Relaxed structures from a DFT study of interstitial H in amorphous In-Ga-Zn oxide (In:Ga:Zn = 2:1:3)

They can include metastable forms and reference structures, such as a clean host or a free molecule. Learned potentials proposed many of the starting structures, and made any amorphous part.

A periodic cell (Ga12HIn24O90Zn36, charge +1), relaxed in HSE06:
163
Lattice="12.5641 0 0 0 12.5641 0 0 0 12.5641" pbc="T T T"
In 9.741 1.557 0.105
Zn 5.619 7.197 0.222
O 8.585 10.211 0.161
O 2.756 2.071 0.269
O 3.747 4.871 0.361
O 0.903 6.944 0.422
Zn 4.015 9.804 0.389
O 6.346 5.38 0.513
O 10.293 5.59 0.524
In 0.292 8.902 0.729
O 5.773 2.213 0.833
O 3.923 11.918 0.758
O 0.644 0.329 0.863
Ga 0.872 2.158 0.898
Zn 2.669 6.492 0.88
O 3.961 7.925 0.991
O 11.502 2.508 1.142
Zn 1.965 11.583 1.147
O 8.635 3.145 1.156
O 7.057 8.077 1.367
Ga 11.587 12.301 1.484
O 11.65 10.427 1.662
O 9.794 0.231 1.823
In 5.338 4.059 1.762
O 6.907 11.687 1.836
Zn 8.811 11.136 1.911
Zn 6.429 9.773 1.959
Zn 6.617 1.068 2.098
Ga 10.526 6.109 2.261
O 11.332 7.811 2.324
O 1.558 8.768 2.69
O 4.68 9.932 2.746
Zn 4.236 11.916 2.683
O 1.164 2.676 2.804
O 2.427 6.054 2.827
Zn 11.787 3.344 2.874
O 8.924 5.607 2.924
Ga 8.49 3.558 2.988
In 7.188 6.704 3.024
O 11.951 5.265 3.064
O 5.162 6.344 3.08
In 3.751 7.881 3.116
Ga 10.895 9.438 3.089
O 2.288 11.789 3.087
In 0.604 6.948 3.197
O 6.784 4.244 3.289
O 11.882 0.282 3.437
O 7.873 1.692 3.433
Zn 2.234 4.221 3.435
O 9.145 9.866 3.356
O 4.122 3.54 3.499
Zn 9.947 1.162 3.569
O 5.305 0.587 3.713
O 10.124 3.115 3.916
In 1.198 0.808 4.126
In 1.605 10.089 4.299
Zn 5.345 4.907 4.475
O 11.913 9.994 4.529
In 7.37 0.051 4.647
Ga 4.559 2.052 4.555
Zn 4.951 10.17 4.687
O 7.087 7.893 4.773
O 6.829 10.607 4.824
O 3.383 8.917 4.957
Ga 8.354 9.26 4.999
O 9.433 12.524 5.011
O 9.856 7.93 5.118
Zn 11.253 11.796 5.074
O 0.301 7.403 5.2
O 2.9 1.573 5.278
O 1.628 4.883 5.386
O 1.322 11.652 5.585
O 0.043 2.286 5.83
O 5.811 2.587 5.796
Zn 10.858 3.266 5.819
O 7.881 5.362 5.751
Zn 11.511 8.624 5.925
Ga 0.138 5.81 6.03
Ga 9.38 6.404 6.016
O 4.967 5.786 6.053
Zn 1.785 3.024 6.17
O 10.915 5.306 6.313
In 7.622 3.488 6.42
O 4.464 11.088 6.412
Zn 3.183 5.579 6.559
Zn 3.027 12.494 6.622
O 7.324 0.142 6.74
In 6.51 6.983 6.7
O 8.508 10.008 6.74
O 9.406 2.567 6.881
Zn 9.416 0.494 7.021
O 11.326 12.318 6.969
In 6.578 10.759 7.123
In 3.711 9.236 7.204
O 1.647 9.312 7.338
Zn 6.074 1.358 7.407
Zn 12.416 1.327 7.549
O 8.524 7.295 7.46
O 2.857 3.883 7.555
O 5.733 8.791 7.581
In 0.328 11.008 7.562
O 11.465 9.337 7.693
O 0.457 6.239 7.837
O 1.58 0.187 7.884
O 3.198 7.096 7.929
O 4.37 0.825 8.047
Ga 1.444 7.728 8.243
O 6.976 2.853 8.324
In 9.408 9.206 8.412
O 12.172 3.728 8.612
Zn 1.398 4.365 8.834
In 11.127 5.54 8.825
O 6.243 5.99 8.753
In 3.901 2.606 8.862
O 9.266 0.779 9.046
O 9.155 4.834 8.991
O 6.408 11.284 9.231
In 9.025 2.79 9.34
O 3.822 10.044 9.315
O 10.385 7.515 9.444
O 12.202 1.095 9.511
In 8.165 6.666 9.465
Zn 4.562 12.065 9.531
Zn 6.428 4.231 9.567
In 4.203 6.186 9.593
O 0.211 10.818 9.717
Zn 1.492 0.636 9.767
Zn 11.847 9.01 9.809
O 2.122 2.53 9.859
O 9.714 10.765 9.859
Zn 8.123 12.031 9.858
O 1.164 8.201 9.997
O 7.747 8.7 9.96
In 5.734 9.264 9.981
Zn 10.986 12.304 9.995
O 4.559 4.109 10.132
Zn 12.126 2.796 10.35
O 2.273 5.459 10.279
In 2.053 10.212 10.439
O 2.864 12.232 10.722
O 11.774 5.618 10.827
O 5.011 1.239 10.868
O 4.998 7.5 10.918
O 7.456 3.395 11.016
O 10.267 2.921 11.131
Zn 0.869 6.551 11.098
In 2.662 3.705 11.491
O 8.488 6.656 11.543
Zn 10.53 6.997 11.546
O 7.764 0.559 11.718
Ga 6.508 1.949 11.709
O 11.348 8.817 11.786
Zn 10.26 10.479 11.82
O 0.645 3.429 12.039
O 5.721 10.043 11.998
Ga 3.696 0.693 12.087
Zn 7.982 8.51 12.069
O 10.836 12.355 12.055
Zn 11.448 4.231 12.377
H 4.515 5.157 12.398
Zn 6.991 11.439 12.383
In 8.279 4.805 12.517
O 1.97 9.989 12.528

A periodic cell (Ga12HIn24O90Zn36, charge +1), relaxed in r2SCAN:
163
Lattice="12.5641 0 0 0 12.5641 0 0 0 12.5641" pbc="T T T"
In 9.729 1.549 0.079
O 8.565 10.246 0.148
Zn 5.495 7.116 0.185
O 2.754 2.029 0.298
In 8.374 5.013 0.281
O 0.883 6.914 0.448
Zn 4.036 9.804 0.392
O 3.683 4.852 0.461
O 10.439 5.655 0.57
In 0.315 8.897 0.734
O 0.629 0.33 0.846
O 5.74 2.255 0.843
O 6.468 5.562 0.819
O 3.919 11.906 0.772
Ga 0.892 2.156 0.881
Zn 2.659 6.39 0.874
O 3.9 7.931 0.969
O 11.489 2.556 1.076
O 8.626 3.133 1.146
Zn 1.95 11.582 1.148
O 6.977 8.177 1.354
Ga 11.574 12.292 1.459
In 5.191 4.145 1.707
O 11.639 10.428 1.659
O 9.78 0.24 1.812
Zn 8.802 11.14 1.899
O 6.903 11.735 1.855
Zn 6.415 9.835 2.05
Zn 6.552 1.116 2.113
Ga 10.519 6.139 2.345
O 11.329 7.823 2.349
O 8.829 5.587 2.695
O 1.54 8.788 2.689
O 4.621 9.957 2.74
Zn 4.187 11.938 2.7
O 1.121 2.695 2.789
Zn 11.754 3.36 2.829
O 2.382 6.062 2.865
In 7.071 6.693 2.918
Ga 8.41 3.51 2.981
In 3.683 7.897 3.09
Ga 10.885 9.457 3.089
O 2.247 11.807 3.09
O 11.89 5.268 3.207
O 5.059 6.341 3.155
In 0.584 6.96 3.228
O 6.709 4.191 3.304
O 9.122 9.849 3.332
O 11.863 0.295 3.421
Zn 2.214 4.224 3.423
O 7.851 1.68 3.452
O 4.07 3.528 3.539
Zn 9.94 1.16 3.563
O 5.283 0.584 3.716
O 10.089 3.122 3.875
In 1.174 0.838 4.14
In 1.589 10.095 4.316
Zn 5.293 4.888 4.487
O 11.904 9.989 4.538
Ga 4.537 2.048 4.573
In 7.345 12.535 4.574
O 7.093 7.826 4.749
Zn 4.891 10.178 4.678
O 6.794 10.532 4.761
O 9.425 12.453 4.948
O 3.354 8.91 4.973
Ga 8.343 9.204 4.966
Zn 11.272 11.791 5.044
O 9.872 7.889 5.085
O 0.319 7.426 5.244
O 2.888 1.551 5.305
O 1.643 4.875 5.398
O 1.325 11.653 5.616
Zn 10.914 3.287 5.719
O 7.935 5.322 5.723
O 0.056 2.271 5.803
O 5.766 2.545 5.854
Zn 11.494 8.618 5.94
Ga 0.163 5.808 6.038
Ga 9.407 6.381 6.036
O 5.003 5.673 6.136
Zn 1.794 3.018 6.176
In 7.618 3.411 6.27
O 10.942 5.28 6.322
O 4.458 11.085 6.404
Zn 3.189 5.55 6.584
Zn 3.032 12.494 6.644
O 7.325 0.117 6.676
O 9.463 2.512 6.744
In 6.533 6.941 6.694
O 8.518 10.002 6.694
Zn 9.404 0.335 6.938
O 11.348 12.324 6.93
In 6.572 10.738 7.097
In 3.711 9.207 7.197
O 1.637 9.29 7.368
Zn 6.122 1.32 7.46
O 8.553 7.285 7.467
Zn 12.417 1.339 7.555
O 2.819 3.861 7.583
O 5.752 8.769 7.575
In 0.339 11.006 7.552
O 11.447 9.342 7.696
O 1.577 0.232 7.902
O 0.475 6.199 7.862
O 3.224 7.077 7.933
O 4.396 0.79 8.047
O 7.158 2.789 8.286
Ga 1.47 7.691 8.27
In 9.388 9.206 8.41
O 12.085 3.667 8.644
In 11.149 5.571 8.83
O 6.3 5.982 8.755
O 9.327 0.678 8.924
In 3.906 2.578 8.86
In 9.354 2.731 8.921
Zn 1.362 4.267 8.902
O 9.178 4.819 8.962
O 6.431 11.299 9.202
O 3.825 10.054 9.287
Zn 6.545 4.182 9.43
O 12.183 1.115 9.538
In 8.199 6.654 9.511
O 10.396 7.518 9.468
Zn 4.568 12.036 9.535
In 4.248 6.126 9.61
O 0.192 10.826 9.713
Zn 1.486 0.674 9.793
Zn 11.85 9.008 9.8
Zn 8.138 12.044 9.845
O 2.156 2.545 9.922
O 9.709 10.752 9.871
O 1.166 8.19 10.018
O 7.759 8.692 9.973
In 5.742 9.263 9.955
Zn 11.031 12.242 9.978
O 4.69 4.058 10.082
O 2.298 5.428 10.258
Zn 12.067 2.792 10.439
In 2.056 10.208 10.435
O 2.856 12.229 10.707
O 11.81 5.616 10.835
O 5.004 1.23 10.867
O 5.011 7.506 10.898
O 10.064 2.887 11.015
H 8.383 3.253 11.061
Zn 0.932 6.532 11.12
O 7.417 3.499 11.158
In 2.787 3.737 11.563
O 8.545 6.696 11.606
Zn 10.581 7.03 11.565
O 7.761 0.587 11.695
Ga 6.467 1.934 11.748
O 11.369 8.84 11.784
Zn 10.25 10.465 11.822
O 5.676 10.125 11.926
O 0.672 3.418 12.003
O 10.839 12.346 12.043
Ga 3.68 0.666 12.087
Zn 7.923 8.526 12.115
Zn 11.586 4.322 12.436
Zn 6.969 11.458 12.377
O 1.967 10.003 12.528

A periodic cell (Ga12HIn24O90Zn36, charge +1), relaxed in HSE06:
163
Lattice="12.5641 0 0 0 12.5641 0 0 0 12.5641" pbc="T T T"
In 9.739 1.553 0.078
O 8.574 10.233 0.148
Zn 5.486 7.118 0.195
O 2.739 2.017 0.28
In 8.369 5.041 0.318
O 0.903 6.933 0.442
Zn 4.015 9.8 0.37
O 3.655 4.815 0.495
O 10.434 5.659 0.569
In 0.319 8.895 0.73
O 0.616 0.335 0.849
O 5.755 2.241 0.848
O 6.447 5.546 0.801
O 3.904 11.904 0.764
Ga 0.881 2.157 0.879
Zn 2.666 6.385 0.901
O 3.896 7.936 0.985
O 11.485 2.559 1.073
O 8.636 3.147 1.136
Zn 1.94 11.59 1.138
O 6.974 8.165 1.35
Ga 11.571 12.29 1.46
In 5.205 4.121 1.69
O 11.649 10.427 1.656
O 9.786 0.238 1.801
O 6.903 11.711 1.838
Zn 8.802 11.134 1.899
Zn 6.388 9.823 2.026
Zn 6.541 1.078 2.115
Ga 10.519 6.148 2.337
O 11.335 7.825 2.358
O 8.816 5.621 2.664
O 1.532 8.789 2.698
Zn 4.176 11.93 2.692
O 1.12 2.694 2.784
Zn 11.749 3.368 2.824
O 4.621 9.958 2.762
O 2.377 6.08 2.886
In 7.073 6.715 2.929
Ga 8.397 3.482 2.97
In 3.675 7.912 3.098
Ga 10.895 9.46 3.087
O 2.238 11.811 3.084
O 11.89 5.277 3.185
O 5.071 6.385 3.172
In 0.58 6.966 3.24
O 6.714 4.194 3.282
O 9.139 9.856 3.345
O 11.867 0.297 3.423
O 7.846 1.657 3.437
Zn 2.224 4.227 3.413
O 4.084 3.532 3.533
Zn 9.937 1.153 3.555
O 5.276 0.576 3.716
O 10.075 3.122 3.866
In 1.175 0.834 4.13
In 1.593 10.105 4.305
Zn 5.294 4.908 4.464
O 11.912 9.989 4.534
Ga 4.545 2.05 4.563
In 7.346 12.55 4.604
Zn 4.911 10.167 4.695
O 7.104 7.832 4.757
O 6.808 10.55 4.782
O 3.347 8.924 4.973
Ga 8.352 9.209 4.976
Zn 11.271 11.792 5.042
O 9.422 12.468 4.957
O 9.869 7.893 5.106
O 0.314 7.416 5.245
O 2.889 1.557 5.285
O 1.644 4.88 5.407
O 1.323 11.653 5.602
Zn 10.895 3.294 5.723
O 7.942 5.324 5.722
O 0.046 2.275 5.809
O 5.801 2.526 5.825
Zn 11.501 8.621 5.936
Ga 9.407 6.384 6.045
O 5.026 5.656 6.139
Ga 0.166 5.808 6.052
Zn 1.79 3.022 6.161
In 7.607 3.441 6.3
O 10.945 5.287 6.316
O 4.462 11.081 6.42
Zn 3.21 5.539 6.596
Zn 3.035 12.498 6.631
O 7.322 0.102 6.693
In 6.534 6.944 6.696
O 8.511 9.986 6.712
O 9.444 2.532 6.757
Zn 9.41 0.348 6.942
O 11.352 12.299 6.932
In 6.576 10.727 7.104
In 3.712 9.214 7.203
Zn 6.125 1.326 7.448
O 1.651 9.289 7.377
Zn 12.424 1.307 7.534
O 8.543 7.275 7.473
In 0.346 10.995 7.549
O 2.814 3.851 7.583
O 5.74 8.764 7.558
O 11.451 9.338 7.7
O 1.582 0.209 7.892
O 0.467 6.217 7.868
O 3.23 7.069 7.944
O 4.401 0.816 8.056
O 7.145 2.805 8.286
Ga 1.482 7.691 8.272
In 9.394 9.196 8.411
O 12.099 3.699 8.66
In 11.152 5.573 8.848
O 6.305 5.983 8.771
O 9.323 0.696 8.924
In 3.892 2.588 8.865
In 9.331 2.74 8.929
Zn 1.374 4.282 8.911
O 9.188 4.822 8.973
O 6.432 11.284 9.2
O 3.829 10.043 9.297
O 12.188 1.114 9.517
Zn 6.537 4.184 9.455
In 8.2 6.653 9.511
O 10.388 7.516 9.462
Zn 4.574 12.039 9.528
In 4.253 6.128 9.62
O 0.209 10.828 9.701
Zn 1.491 0.673 9.775
Zn 11.858 9.013 9.797
Zn 8.144 12.044 9.835
O 2.161 2.546 9.932
O 9.714 10.747 9.858
O 1.172 8.197 10.011
O 7.75 8.684 9.967
In 5.741 9.259 9.962
Zn 11.027 12.254 9.974
O 4.677 4.061 10.072
O 2.312 5.431 10.277
Zn 12.064 2.784 10.422
In 2.057 10.21 10.424
O 2.857 12.223 10.698
O 11.812 5.631 10.84
O 5.01 1.216 10.883
O 5.008 7.505 10.897
O 10.064 2.875 11.009
H 8.377 3.251 11.082
Zn 0.936 6.544 11.118
O 7.412 3.477 11.16
In 2.768 3.736 11.574
O 8.543 6.688 11.602
Zn 10.578 7.034 11.562
O 7.763 0.575 11.692
Ga 6.474 1.917 11.754
O 11.378 8.843 11.783
Zn 10.251 10.47 11.813
O 5.676 10.11 11.929
O 0.662 3.412 12.001
O 10.834 12.354 12.036
Ga 3.673 0.66 12.077
Zn 7.921 8.521 12.109
Zn 11.569 4.319 12.423
Zn 6.98 11.442 12.375
O 1.958 10.005 12.513

A periodic cell (Ga12HIn24O90Zn36, charge +1), relaxed in r2SCAN:
163
Lattice="12.5641 0 0 0 12.5641 0 0 0 12.5641" pbc="T T T"
In 9.76 1.545 0.083
O 8.612 10.163 0.175
O 2.774 2 0.27
O 0.919 6.922 0.45
O 3.629 4.759 0.545
O 10.312 5.577 0.512
Zn 4.202 9.833 0.491
O 6.489 5.348 0.565
In 0.333 8.904 0.709
O 4.011 11.884 0.712
O 0.667 0.298 0.838
O 5.765 2.123 0.757
O 3.946 7.884 0.821
Ga 0.906 2.135 0.862
Zn 2.664 6.335 0.883
Zn 5.628 6.99 0.864
O 11.525 2.486 1.112
O 8.638 3.106 1.137
Zn 2.011 11.57 1.11
Ga 11.607 12.284 1.463
In 5.269 4.003 1.592
O 7.128 8.115 1.627
O 11.66 10.411 1.658
O 9.811 0.232 1.82
Zn 8.871 11.128 1.864
O 6.955 11.692 1.883
Zn 6.67 1.084 2.052
Ga 10.567 6.07 2.254
O 11.338 7.789 2.322
Zn 6.648 9.785 2.511
Zn 4.262 11.94 2.644
O 1.576 8.784 2.672
O 4.668 9.914 2.665
O 1.175 2.664 2.775
Zn 11.797 3.308 2.854
O 2.459 6.093 2.902
Ga 8.483 3.553 2.964
O 12.009 5.226 3.03
O 9.025 5.521 3.01
O 5.183 6.463 2.969
In 3.685 7.934 3.062
Ga 10.903 9.421 3.077
O 2.319 11.802 3.057
O 6.75 4.287 3.221
In 7.279 6.582 3.187
In 0.611 6.948 3.194
Zn 2.238 4.216 3.347
O 9.151 9.859 3.349
O 11.894 0.263 3.423
O 7.869 1.728 3.433
O 4.112 3.528 3.456
Zn 9.965 1.156 3.56
O 5.315 0.589 3.685
O 10.146 3.087 3.903
In 1.208 0.833 4.109
Zn 5.234 4.94 4.342
In 1.58 10.12 4.282
Ga 4.558 2.058 4.524
O 11.914 9.989 4.527
In 7.367 0.004 4.553
O 6.799 10.529 4.571
Zn 4.856 10.235 4.652
O 7.096 7.886 4.821
O 3.356 8.95 4.944
Ga 8.396 9.221 4.998
O 9.429 12.499 4.983
O 9.879 7.913 5.104
Zn 11.261 11.799 5.063
O 0.304 7.398 5.205
O 2.908 1.578 5.272
O 1.62 4.862 5.365
O 1.334 11.678 5.587
O 7.879 5.369 5.701
O 0.059 2.277 5.813
O 5.786 2.593 5.779
Zn 10.875 3.242 5.788
Zn 11.531 8.617 5.934
Ga 0.139 5.789 6.021
O 4.946 5.809 5.953
Ga 9.398 6.383 6.018
Zn 1.8 3.024 6.172
In 7.62 3.461 6.323
O 10.915 5.274 6.305
O 4.472 11.104 6.376
Zn 3.165 5.568 6.477
Zn 3.015 12.52 6.612
O 7.294 0.123 6.651
In 6.499 6.959 6.709
O 8.474 10.036 6.688
O 9.414 2.558 6.857
O 11.321 12.348 6.949
Zn 9.397 0.474 6.99
In 6.548 10.768 7.104
In 3.684 9.23 7.169
O 1.611 9.313 7.325
Zn 6.078 1.358 7.368
O 8.535 7.285 7.445
Zn 12.402 1.371 7.563
O 2.874 3.896 7.557
O 5.718 8.796 7.561
In 0.321 11.034 7.56
O 11.435 9.361 7.677
O 0.435 6.228 7.832
O 3.175 7.088 7.846
O 1.575 0.224 7.891
O 4.369 0.798 7.985
Ga 1.428 7.716 8.228
O 6.986 2.857 8.269
In 9.38 9.217 8.392
O 12.16 3.683 8.606
In 11.138 5.534 8.827
O 6.216 6.015 8.76
In 3.919 2.569 8.858
Zn 1.396 4.285 8.864
O 9.253 0.751 9.002
O 9.149 4.846 9.005
O 6.407 11.325 9.194
In 9.049 2.776 9.28
O 3.818 10.077 9.265
O 10.39 7.522 9.443
O 12.194 1.09 9.526
Zn 6.462 4.229 9.535
In 4.138 6.07 9.47
In 8.182 6.685 9.486
Zn 4.539 12.067 9.482
O 0.193 10.81 9.717
Zn 1.493 0.663 9.784
Zn 11.847 8.993 9.788
O 2.151 2.542 9.896
O 7.731 8.71 9.861
In 5.756 9.314 9.897
O 9.708 10.764 9.854
Zn 8.124 12.026 9.887
O 1.18 8.189 9.993
Zn 11.009 12.264 9.989
O 4.599 4.082 10.102
O 2.253 5.44 10.256
Zn 12.138 2.788 10.383
In 2.059 10.211 10.443
O 2.864 12.229 10.702
O 5.014 1.228 10.781
O 11.777 5.63 10.836
O 4.793 7.549 10.759
O 7.475 3.355 10.972
O 10.261 2.939 11.115
Zn 0.885 6.542 11.116
H 4.244 7.742 11.544
Ga 6.529 1.896 11.64
In 2.768 3.735 11.555
O 8.473 6.723 11.581
Zn 10.518 7.025 11.553
O 7.759 0.484 11.707
O 11.381 8.81 11.771
Zn 10.253 10.434 11.797
O 0.681 3.425 12.019
O 5.839 9.904 11.954
O 10.84 12.32 12.046
Ga 3.735 0.675 12.054
Zn 7.81 8.477 12.263
Zn 11.511 4.245 12.383
Zn 6.994 11.361 12.448
In 8.348 4.767 12.453
O 2.022 9.976 12.531

A periodic cell (Ga12HIn24O90Zn36, charge +1), relaxed in HSE06:
163
Lattice="12.5641 0 0 0 12.5641 0 0 0 12.5641" pbc="T T T"
In 9.774 1.553 0.087
O 2.762 1.988 0.25
O 8.627 10.153 0.186
O 0.935 6.943 0.447
O 6.454 5.335 0.541
O 10.28 5.578 0.499
Zn 4.218 9.829 0.494
O 3.605 4.729 0.567
In 0.337 8.907 0.701
O 4.005 11.881 0.7
O 0.659 0.3 0.841
O 5.782 2.122 0.764
O 3.953 7.881 0.835
Ga 0.898 2.134 0.855
Zn 2.672 6.335 0.897
Zn 5.629 6.978 0.934
O 11.524 2.488 1.105
O 8.643 3.115 1.124
Zn 2.009 11.574 1.095
Ga 11.608 12.283 1.469
In 5.268 3.985 1.58
O 7.134 8.104 1.673
O 11.668 10.409 1.658
O 9.82 0.234 1.814
Zn 8.88 11.128 1.872
O 6.964 11.679 1.882
Zn 6.67 1.066 2.059
Ga 10.562 6.071 2.235
O 11.334 7.785 2.324
Zn 6.647 9.786 2.547
Zn 4.257 11.936 2.632
O 1.568 8.782 2.679
O 4.666 9.915 2.678
O 1.178 2.657 2.769
Zn 11.798 3.31 2.845
O 2.454 6.106 2.91
Ga 8.48 3.553 2.95
O 12.016 5.231 2.979
O 9.02 5.527 2.99
O 5.189 6.498 3
O 2.315 11.799 3.047
In 3.67 7.947 3.069
Ga 10.913 9.418 3.074
O 6.75 4.3 3.198
In 7.288 6.579 3.233
In 0.603 6.949 3.191
Zn 2.248 4.216 3.328
O 11.901 0.267 3.425
O 7.865 1.723 3.433
O 9.166 9.86 3.36
O 4.123 3.526 3.454
Zn 9.955 1.158 3.557
O 5.312 0.581 3.684
O 10.142 3.09 3.886
In 1.217 0.821 4.088
Zn 5.23 4.948 4.331
In 1.58 10.126 4.271
Ga 4.566 2.055 4.52
O 11.92 9.986 4.521
In 7.367 0.01 4.569
O 6.806 10.536 4.573
Zn 4.866 10.222 4.671
O 7.107 7.887 4.841
O 3.347 8.96 4.942
Ga 8.407 9.219 5.008
O 9.424 12.505 4.982
O 9.876 7.911 5.12
Zn 11.262 11.8 5.055
O 0.293 7.385 5.192
O 2.906 1.579 5.252
O 1.62 4.871 5.371
O 1.332 11.677 5.568
O 7.886 5.361 5.689
O 0.046 2.285 5.824
O 5.807 2.578 5.763
Zn 10.861 3.254 5.783
Zn 11.536 8.616 5.928
Ga 0.141 5.793 6.032
O 4.968 5.786 5.968
Ga 9.397 6.378 6.023
Zn 1.792 3.029 6.149
In 7.612 3.474 6.334
O 10.918 5.278 6.291
O 4.476 11.098 6.392
Zn 3.18 5.56 6.491
Zn 3.017 12.522 6.599
O 7.282 0.104 6.653
In 6.499 6.96 6.72
O 8.465 10.023 6.697
O 9.396 2.567 6.843
O 11.323 12.319 6.946
Zn 9.4 0.488 6.986
In 6.549 10.755 7.116
In 3.683 9.236 7.179
O 1.623 9.309 7.331
Zn 6.085 1.361 7.365
O 8.529 7.262 7.444
Zn 12.411 1.33 7.537
O 5.703 8.793 7.537
O 2.858 3.886 7.556
In 0.324 11.018 7.56
O 11.436 9.355 7.679
O 0.419 6.252 7.833
O 1.58 0.195 7.879
O 3.177 7.077 7.861
O 4.372 0.824 7.991
Ga 1.437 7.715 8.232
O 6.989 2.869 8.265
In 9.382 9.215 8.389
O 12.161 3.726 8.631
O 6.217 6.019 8.775
In 3.896 2.579 8.854
Zn 1.402 4.299 8.873
In 11.137 5.547 8.853
O 9.245 0.775 8.998
O 9.155 4.853 9.035
O 6.406 11.319 9.192
In 9.039 2.789 9.291
O 3.828 10.07 9.275
O 10.379 7.525 9.442
O 12.199 1.089 9.5
Zn 6.452 4.225 9.54
In 4.141 6.075 9.486
In 8.178 6.695 9.485
Zn 4.543 12.074 9.474
O 0.218 10.809 9.706
Zn 1.496 0.655 9.764
O 7.723 8.716 9.785
Zn 11.852 9.002 9.789
O 9.714 10.769 9.842
O 2.151 2.541 9.903
In 5.765 9.317 9.903
Zn 8.129 12.034 9.879
O 1.182 8.195 9.988
Zn 11.001 12.284 9.988
O 4.585 4.082 10.084
O 2.264 5.441 10.273
Zn 12.138 2.779 10.367
In 2.067 10.207 10.438
O 4.773 7.57 10.744
O 2.867 12.223 10.692
O 5.021 1.223 10.795
O 11.774 5.653 10.85
O 7.47 3.356 10.979
O 10.266 2.921 11.108
Zn 0.888 6.553 11.118
Zn 10.505 7.037 11.55
Ga 6.535 1.889 11.646
In 2.752 3.731 11.561
O 8.448 6.741 11.582
H 4.275 7.735 11.563
O 7.757 0.477 11.703
O 11.386 8.817 11.772
Zn 10.251 10.441 11.786
Ga 3.73 0.67 12.04
O 0.673 3.42 12.017
O 5.863 9.879 11.959
O 10.834 12.33 12.043
Zn 7.806 8.466 12.338
Zn 11.492 4.245 12.365
In 8.32 4.782 12.462
O 2.015 9.977 12.518
Zn 7.011 11.349 12.457

A periodic cell (Ga12HIn24O90Zn36, charge -1), relaxed in r2SCAN:
163
Lattice="12.5641 0 0 0 12.5641 0 0 0 12.5641" pbc="T T T"
O 2.124 10.019 0.045
H 8.287 1.148 0.081
In 10.087 1.556 0.105
O 8.578 10.207 0.131
O 2.753 2.073 0.339
O 3.831 4.895 0.406
O 10.278 5.662 0.521
O 0.889 6.937 0.458
Zn 4.249 9.652 0.584
In 0.377 8.96 0.744
O 4.105 12.05 0.66
O 6.546 5.518 0.785
O 5.877 2.095 0.91
Zn 2.617 6.317 0.943
Ga 0.955 2.114 0.992
O 3.944 7.756 0.975
O 0.837 0.226 1.069
O 11.629 2.312 1.312
O 8.793 3.362 1.362
Zn 2.305 11.53 1.388
Zn 7.723 1.635 1.57
In 5.282 4.081 1.732
O 7.129 8.305 1.737
O 11.689 10.409 1.727
Ga 11.751 12.268 1.708
Zn 8.868 11.12 1.824
O 9.936 0.166 1.912
Zn 5.292 0.326 1.894
O 6.956 11.779 1.892
Ga 10.514 6.121 2.282
O 11.312 7.802 2.325
O 4.569 9.882 2.629
O 1.485 8.786 2.657
Zn 6.517 9.855 2.686
O 1.215 2.647 2.905
O 2.407 6.018 2.903
In 7.11 6.623 2.926
Zn 11.852 3.322 2.964
O 11.967 5.237 2.991
In 3.798 7.889 3.122
Ga 10.893 9.408 3.115
Ga 8.577 3.765 3.192
O 9.004 5.691 3.173
O 5.087 6.259 3.179
In 0.599 6.943 3.177
O 6.78 4.255 3.295
O 2.446 11.691 3.313
O 7.961 1.774 3.448
O 9.175 9.93 3.361
O 4.133 3.454 3.51
Zn 2.274 4.198 3.482
O 11.942 0.257 3.58
Zn 10.016 1.201 3.629
O 5.204 0.441 3.834
O 10.2 3.144 4.034
Zn 4.275 11.125 4.144
In 1.282 0.754 4.174
In 7.375 0.016 4.433
In 1.486 9.994 4.385
Zn 5.366 4.816 4.527
Ga 4.548 1.995 4.601
O 11.861 9.979 4.594
O 6.796 10.551 4.565
O 7.149 7.781 4.77
O 3.163 8.792 4.913
Ga 8.364 9.194 4.925
O 9.43 12.552 5.027
O 9.897 7.921 5.067
O 0.261 7.392 5.194
Zn 11.216 11.774 5.163
O 2.884 1.576 5.36
O 1.592 4.845 5.42
O 7.891 5.247 5.722
O 1.24 11.63 5.661
O 5.77 2.581 5.84
O 12.563 2.29 5.899
Zn 10.852 3.277 5.932
Ga 9.351 6.371 5.896
Ga 0.117 5.805 6.046
Zn 11.489 8.592 5.983
O 4.971 5.649 6.131
O 4.319 11.123 6.164
Zn 1.734 2.992 6.254
O 10.891 5.299 6.323
In 7.583 3.431 6.507
Zn 3.15 5.52 6.511
O 7.246 0.106 6.575
O 8.447 10.002 6.619
In 6.518 6.931 6.663
Zn 2.959 12.501 6.668
In 6.442 10.688 6.821
In 3.655 9.182 6.937
Zn 9.307 0.466 7.016
O 9.407 2.555 6.997
O 11.242 12.316 7.061
O 1.583 9.312 7.273
Zn 6.047 1.271 7.413
O 8.562 7.222 7.399
O 5.639 8.74 7.413
Zn 12.323 1.36 7.598
O 2.801 3.855 7.617
In 0.309 11.031 7.592
O 11.421 9.352 7.721
O 3.128 7.071 7.817
O 1.521 0.287 7.908
O 0.396 6.272 7.851
O 4.32 0.788 8.027
Ga 1.42 7.753 8.224
In 9.316 9.209 8.335
O 6.95 2.752 8.398
O 12.119 3.761 8.659
O 6.269 5.939 8.702
In 11.074 5.591 8.843
Zn 1.353 4.384 8.876
O 6.269 11.179 8.94
In 3.807 2.527 8.959
O 9.161 0.731 9.07
O 9.116 4.831 9.135
O 3.746 9.975 9.217
Zn 4.459 11.896 9.338
In 9.049 2.761 9.388
In 4.148 6.136 9.434
In 8.127 6.7 9.483
O 10.324 7.554 9.468
O 12.1 1.133 9.55
Zn 6.413 4.196 9.581
O 7.674 8.722 9.677
O 0.257 10.849 9.734
Zn 7.944 11.904 9.733
Zn 1.368 0.588 9.81
Zn 11.809 9.061 9.794
O 9.648 10.752 9.812
In 5.682 9.203 9.851
Zn 10.848 12.322 9.928
O 2.003 2.542 9.994
O 4.528 4.162 10.036
O 1.148 8.223 9.985
O 2.224 5.472 10.276
Zn 12.235 2.838 10.416
In 2.082 10.16 10.512
O 2.861 12.212 10.622
O 4.704 1.65 10.848
O 11.76 5.763 10.839
O 4.915 7.427 10.787
O 7.407 3.344 11.094
Zn 0.9 6.617 11.124
O 6.964 0.16 11.224
O 10.345 3.034 11.182
Ga 6.375 1.851 11.614
In 2.762 3.782 11.574
O 8.387 6.798 11.607
Zn 10.444 7.145 11.555
O 11.403 8.883 11.784
Zn 10.229 10.489 11.781
Ga 3.565 0.717 11.973
O 5.818 9.748 11.957
O 10.928 12.32 11.978
O 0.657 3.493 12.177
Zn 11.581 4.47 12.338
Zn 7.619 8.5 12.432
In 8.331 4.82 12.488
Zn 5.238 6.701 12.548
Zn 6.878 11.285 12.456
